Tetragonal WMo4Si3 from first principles

The starting structure is a guess, made by putting other elements into another crystal's structure, and relaxing or resizing it with learned potentials.

Method
The geometry is from r2SCAN (our DFT code, 500 eV cutoff) under symmetry constraints. Single-point runs followed with the hybrid HSE06 (our DFT code). Values from PBEsol (our DFT code) and the machine-learned potential PET-OMat-S follow a separate relaxation.

Computing times, on virtual CPUs of a shared AMD EPYC server
Method | k-points | One run
r2SCAN (our DFT code) | 7×7×7 | 87 s on 1 CPU
r2SCAN (VASP) | 7×7×7 | not given
PBEsol (our DFT code) | 7×7×7 | 2 min on 1 CPU
MVS (VASP) | 7×7×7 | not given
r2SCAN+SOC (our DFT code) | 7×7×7 | 73 s on 4 CPUs
HSE06 (our DFT code) | 7×7×7 | 44 s on 16 CPUs
PET-OMat-S | n/a | under 1 s on 1 CPU
One run is the wall time to compute the 16-atom cell from scratch, at fixed geometry with those k-points, plus any analysis of its bands, orbitals and charges, which differs between methods.

HSE06 tends to make a metal's bands too wide and its moments too large, so a GGA is often nearer to measurement. The density of states is a broadened average over interpolated bands, and can be 20% or more from the value at the Fermi level itself.

Structure
The crystal is tetragonal, I4/mcm (No. 140), with a = 9.624 Å, c = 4.930 Å. Its sites are Si 4a (0, 0, 1/4), 8h (0.332, 0.168, 0); Mo 16k (0.076, 0.224, 0); W 4b (0, 1/2, 1/4).

Stability
At 0 K, PBEsol finds no imaginary vibration at the zone centre.

Properties
Property | r2SCAN | HSE06 | PBEsol | PET-OMat-S
Formation energy (eV/atom) | −0.358 | n/a | −0.419 | −0.357
Volume per atom (Å³) | 14.27 | n/a | 14.11 | 14.47
Bulk modulus (GPa) | n/a | n/a | 262 | 236
Density of states within 0.4 eV of E_F (states/eV per atom) | 0.61 | 0.48 | 0.65 | n/a
Shear modulus (GPa) | n/a | n/a | 131 | 123
Debye temperature from elasticity (K) | n/a | n/a | 509 | 494
Highest phonon at Γ (cm⁻¹) | n/a | n/a | 470 | 454

It has no band gap in r2SCAN, and the states at the Fermi level are mainly Mo d. It has none in HSE06 either.